Relaxed structures: Fm-3m Co2MnSi(110) on Fm-3m Co2MnGe(110)

1 cell of Co2MnSi(110) on 1 of Co2MnGe(110), with [1-10] along [1-10]; the film is strained by +1.7% and +1.7% in the plane and −1.9% along its normal. The learned potential PET-MAD placed the film on the substrate, for up to three pairs of terminations. DFT then relaxed up to 6 Å on each side of the interface, with the rest of the substrate held and the rest of the film rigid, and the same atoms of each slab alone.

The interface (24 Co, 6 Ge, 12 Mn and 6 Si atoms), relaxed in r2SCAN+rVV10:
48
Lattice="4.0087 0 0 0 5.6692 0 0 0 35.84" pbc="T T F"
Ge 2.004 0 7.1
Co 0 1.417 7.1
Mn 2.004 2.835 7.1
Co 0 4.252 7.1
Mn 0 0 9.104
Co 2.004 1.417 9.104
Ge 0 2.835 9.104
Co 2.004 4.252 9.104
Ge 2.004 0 11.109
Co 0 1.417 11.109
Mn 2.004 2.835 11.109
Co 0 4.252 11.109
Mn 0.017 0 13.109
Co 2.021 1.416 13.114
Ge 0.017 2.835 13.115
Co 2.021 4.253 13.114
Ge 2.039 0 15.117
Co 0.035 1.411 15.116
Mn 2.04 2.835 15.124
Co 0.035 4.258 15.116
Mn 0.051 0 17.122
Co 2.056 1.396 17.139
Ge 0.052 2.835 17.105
Co 2.056 4.274 17.139
Si 2.056 0 19.088
Co 0.054 1.406 19.11
Mn 2.057 2.834 19.096
Co 0.054 4.263 19.11
Mn 0.06 0 21.049
Co 2.064 1.408 21.045
Si 0.061 2.834 21.038
Co 2.064 4.261 21.046
Si 2.074 0 22.994
Co 0.069 1.429 22.993
Mn 2.074 2.834 22.99
Co 0.069 4.24 22.993
Mn 0.081 0 24.942
Co 2.085 1.417 24.942
Si 0.081 2.835 24.942
Co 2.085 4.252 24.942
Si 2.085 0 26.875
Co 0.081 1.417 26.875
Mn 2.085 2.835 26.875
Co 0.081 4.252 26.875
Mn 0.081 0 28.808
Co 2.085 1.417 28.808
Si 0.081 2.835 28.808
Co 2.085 4.252 28.808

The strained slab of Fm-3m Co2MnSi(110) alone (12 Co, 6 Mn and 6 Si atoms), relaxed in r2SCAN+rVV10:
24
Lattice="4.0087 0 0 0 5.6692 0 0 0 23.04" pbc="T T F"
Mn 2.46 2.836 6.574
Si 2.46 0.002 6.727
Co 0.456 1.34 6.653
Co 0.456 4.333 6.653
Si 0.456 2.836 8.537
Mn 0.456 0.002 8.607
Co 2.46 1.429 8.602
Co 2.46 4.243 8.602
Si 2.46 0.002 10.534
Co 0.456 1.436 10.537
Mn 2.46 2.836 10.544
Co 0.456 4.237 10.537
Mn 0.456 0.002 12.486
Co 2.46 1.419 12.486
Si 0.456 2.836 12.486
Co 2.46 4.253 12.486
Si 2.46 0.002 14.419
Co 0.456 1.419 14.419
Mn 2.46 2.836 14.419
Co 0.456 4.253 14.419
Mn 0.456 0.002 16.352
Co 2.46 1.419 16.352
Si 0.456 2.836 16.352
Co 2.46 4.253 16.352
